Relaxed structures: Fm-3m PaAs(100) on C2/m CuAl(001)

3 cells of PaAs(100) on 2 of CuAl(001), with [011] along [010]; the film is strained by −0.4% and −2.5% in the plane and +0.6% along its normal. The learned potential PET-MAD placed the film on the substrate, for up to three pairs of terminations. DFT then relaxed up to 6 Å on each side of the interface, with the rest of the substrate held and the rest of the film rigid, and the same atoms of each slab alone.

The interface (30 Al, 12 As, 30 Cu and 12 Pa atoms), relaxed in r2SCAN+rVV10:
84
Lattice="4.0622 0 0 0 11.932 0 0 0 40.32" pbc="T T F"
Cu 4.055 0.29 7.077
Al 2.024 1.685 7.072
Cu 2.024 6.256 7.077
Al 4.056 7.652 7.072
Al 4.056 4.882 7.217
Al 2.025 10.848 7.217
Cu 4.058 2.494 8.222
Cu 2.026 8.46 8.222
Cu 2.026 4.038 8.268
Cu 4.057 10.004 8.268
Al 0 0.186 9.564
Al 2.031 6.152 9.564
Al 2.03 2.207 9.809
Al 4.061 8.173 9.809
Al 4.058 4.18 10.055
Al 2.027 10.146 10.055
Cu 2.03 0.324 11.27
Cu 4.061 1.933 11.303
Cu 4.061 6.29 11.27
Cu 2.03 7.899 11.303
Al 2.031 2.684 12.611
Cu 0 4.128 12.585
Al 2.031 5.571 12.559
Al 0 8.65 12.611
Cu 2.031 10.094 12.585
Al 0 11.537 12.559
Cu 2.031 0.349 13.863
Cu 0 1.987 13.93
Cu 0 6.315 13.863
Cu 2.031 7.953 13.93
Al 0 4.069 15.174
Al 2.031 10.035 15.174
Al 0 0.113 15.39
Al 2.031 6.079 15.39
Al 2.031 2.123 15.605
Al 0 8.088 15.605
Cu 2.031 4.204 16.849
Cu 0 10.17 16.849
Cu 0 5.842 16.917
Cu 2.031 11.808 16.917
Al 0 3.491 18.143
Al 0.001 0.608 18.233
Cu 2.032 2.051 18.235
Al 2.032 6.602 18.242
Cu 0.001 8.033 18.151
Al 2.032 9.481 18.197
Cu 2.032 4.218 19.45
Cu 0.001 5.855 19.46
Cu 0.001 10.21 19.477
Cu 2.032 11.846 19.544
Al 0.002 7.923 20.704
Al 2.033 1.951 20.922
Al 0.001 4.058 21
Al 2.034 10.055 21.115
Al 2.032 6.002 21.174
Al 0.002 0.035 21.281
Cu 2.032 3.874 22.422
Cu 2.033 8.035 22.397
Cu 0.003 9.703 22.412
Cu 0.003 2.167 22.465
As 0.009 7.982 24.269
As 0.008 0.062 24.403
As 0.009 3.987 24.352
Pa 2.04 5.975 24.538
Pa 2.039 10.042 24.58
Pa 2.038 1.983 24.659
Pa 0.009 4.025 27.33
Pa 0.009 8.001 27.289
Pa 0.009 0.044 27.355
As 2.04 6.015 27.422
As 2.04 9.98 27.446
As 2.04 2.04 27.483
As 0.006 0.043 30.197
As 0.006 4.021 30.197
As 0.006 7.998 30.197
Pa 2.041 2.03 30.322
Pa 2.041 6.008 30.322
Pa 2.041 9.985 30.322
Pa 0.008 0.024 32.946
Pa 0.008 4.001 32.946
Pa 0.008 7.979 32.946
As 2.034 2.008 33.347
As 2.034 5.985 33.347
As 2.034 9.962 33.347

The strained slab of Fm-3m PaAs(100) alone (12 As and 12 Pa atoms), relaxed in r2SCAN+rVV10:
24
Lattice="4.0622 0 0 0 11.932 0 0 0 22.4" pbc="T T F"
As 0.012 0.037 6.645
As 0.012 4.015 6.645
As 0.012 7.992 6.645
Pa 2.042 2.025 7.059
Pa 2.042 6.003 7.059
Pa 2.042 9.98 7.059
Pa 0.011 0.044 9.686
Pa 0.011 4.022 9.686
Pa 0.011 7.999 9.686
As 2.043 2.033 9.857
As 2.043 6.011 9.857
As 2.043 9.988 9.857
As 0.01 0.048 12.578
As 0.01 4.026 12.578
As 0.01 8.003 12.578
Pa 2.045 2.035 12.703
Pa 2.045 6.013 12.703
Pa 2.045 9.99 12.703
Pa 0.012 0.029 15.328
Pa 0.012 4.006 15.328
Pa 0.012 7.984 15.328
As 2.038 2.013 15.728
As 2.038 5.99 15.728
As 2.038 9.967 15.728

The interface (30 Al, 12 As, 30 Cu and 12 Pa atoms), relaxed in r2SCAN+rVV10:
84
Lattice="4.0622 0 0 0 11.932 0 0 0 40.32" pbc="T T F"
Al 4.059 0.045 7.086
Al 2.025 2.29 7.095
Al 2.028 6.011 7.086
Al 4.056 8.256 7.095
Al 4.056 4.137 7.45
Al 2.025 10.103 7.45
Cu 2.03 0.354 8.65
Cu 4.061 6.32 8.65
Cu 4.059 1.963 8.686
Cu 2.028 7.929 8.686
Al 2.029 2.708 9.996
Cu 4.058 4.15 10.027
Al 2.03 5.584 9.961
Al 4.06 8.674 9.996
Cu 2.027 10.116 10.027
Al 4.061 11.55 9.961
Cu 2.029 0.366 11.286
Cu 4.06 1.979 11.31
Cu 4.06 6.332 11.286
Cu 2.029 7.945 11.31
Al 0 4.069 12.557
Al 2.031 10.035 12.557
Al 0 0.113 12.772
Al 2.031 6.079 12.772
Al 2.031 2.123 12.988
Al 0 8.088 12.988
Cu 2.031 4.204 14.232
Cu 0 10.17 14.232
Cu 0 5.842 14.299
Cu 2.031 11.808 14.299
Al 0 0.62 15.603
Cu 2.031 2.064 15.577
Al 0 3.508 15.552
Al 2.031 6.586 15.603
Cu 0 8.03 15.577
Al 2.031 9.474 15.552
Cu 2.031 4.252 16.855
Cu 0 5.889 16.923
Cu 0 10.218 16.855
Cu 2.031 11.855 16.923
Al 2.031 2.004 18.139
Al 0 7.961 18.189
Al 0 4.024 18.398
Al 2.031 9.979 18.368
Al 0 0.053 18.605
Al 2.031 6.029 18.584
Cu 0 2.123 19.834
Cu 2.03 3.751 19.911
Cu 2.03 8.122 19.866
Cu 0 9.764 19.883
Cu 2.03 5.956 21.136
Al 2.031 1.385 21.157
Al 4.061 4.519 21.197
Al 4.061 7.415 21.182
Al 2.031 10.52 21.221
Cu 4.062 11.912 21.213
Cu 4.062 2.222 22.365
Cu 2.03 8.127 22.441
Cu 4.062 9.696 22.421
Cu 2.03 3.788 22.463
As 2.025 1.995 24.241
As 2.026 5.954 24.224
As 2.025 9.908 24.252
Pa 4.057 11.922 24.403
Pa 4.058 4.022 24.636
Pa 4.057 7.879 24.647
Pa 2.025 1.974 27.249
Pa 2.025 5.954 27.28
Pa 2.025 9.933 27.251
As 4.056 11.92 27.327
As 4.056 3.957 27.45
As 4.056 7.95 27.457
As 2.021 1.977 30.144
As 2.021 5.954 30.144
As 2.021 9.932 30.144
Pa 4.056 3.964 30.269
Pa 4.056 7.941 30.269
Pa 4.056 11.919 30.269
Pa 2.023 1.958 32.893
Pa 2.023 5.935 32.893
Pa 2.023 9.912 32.893
As 4.05 3.941 33.294
As 4.05 7.918 33.294
As 4.05 11.896 33.294

The interface (30 Al, 12 As, 30 Cu and 12 Pa atoms), relaxed in r2SCAN+rVV10:
84
Lattice="4.0622 0 0 0 11.932 0 0 0 40.32" pbc="T T F"
Cu 4.061 2.421 6.877
Cu 2.027 4.031 6.925
Cu 2.03 8.387 6.877
Cu 4.058 9.997 6.925
Al 4.059 0.181 8.004
Al 2.028 6.147 8.004
Al 2.029 2.011 8.076
Al 4.06 7.977 8.076
Al 4.056 4.26 8.413
Al 2.025 10.226 8.413
Cu 2.03 0.346 9.743
Cu 4.06 1.959 9.741
Cu 4.061 6.312 9.743
Cu 2.029 7.925 9.741
Al 2.03 2.704 11.017
Cu 4.059 4.131 11.006
Al 2.031 5.558 10.964
Al 4.061 8.67 11.017
Cu 2.028 10.097 11.006
Al 4.062 11.524 10.964
Cu 2.031 0.349 12.271
Cu 0 1.987 12.339
Cu 0 6.315 12.271
Cu 2.031 7.953 12.339
Al 0 4.069 13.583
Al 2.031 10.035 13.583
Al 0 0.113 13.798
Al 2.031 6.079 13.798
Al 2.031 2.123 14.014
Al 0 8.088 14.014
Cu 2.031 4.204 15.258
Cu 0 5.842 15.325
Cu 0 10.17 15.258
Cu 2.031 11.808 15.325
Al 0 0.62 16.629
Cu 2.031 2.064 16.603
Al 0 3.508 16.577
Al 2.031 6.586 16.629
Cu 0 8.03 16.603
Al 2.031 9.474 16.577
Cu 2.032 4.252 17.867
Cu 0.001 5.864 17.934
Cu 0.001 10.195 17.903
Cu 2.032 11.84 17.927
Al 2.033 2.003 19.177
Al 0.002 7.919 19.184
Al 0.002 4.011 19.424
Al 2.033 9.957 19.398
Al 0.002 0.037 19.629
Al 2.033 5.995 19.631
Cu 0.003 2.11 20.826
Cu 0.003 9.707 20.83
Cu 2.035 3.704 21.03
Cu 2.035 8.095 20.962
Al 2.034 1.443 22.138
Cu 2.037 5.905 22.138
Cu 0.003 11.865 22.141
Al 0.005 4.441 22.237
Al 0.005 7.374 22.175
Al 2.034 10.311 22.203
Pa 2.038 7.886 24.548
As 0.007 1.896 24.635
Pa 2.038 3.875 24.565
As 0.007 9.854 24.64
As 0.007 5.882 24.72
Pa 2.038 11.844 24.773
Pa 0.009 1.894 27.537
As 2.04 3.885 27.529
As 2.04 7.859 27.52
Pa 0.009 9.849 27.536
Pa 0.009 5.871 27.556
As 2.04 11.838 27.636
As 0.006 1.894 30.379
As 0.006 5.872 30.379
As 0.006 9.849 30.379
Pa 2.041 3.881 30.504
Pa 2.041 7.859 30.504
Pa 2.041 11.836 30.504
Pa 0.008 1.875 33.129
Pa 0.008 5.852 33.129
Pa 0.008 9.829 33.129
As 2.034 3.858 33.529
As 2.034 7.836 33.529
As 2.034 11.813 33.529
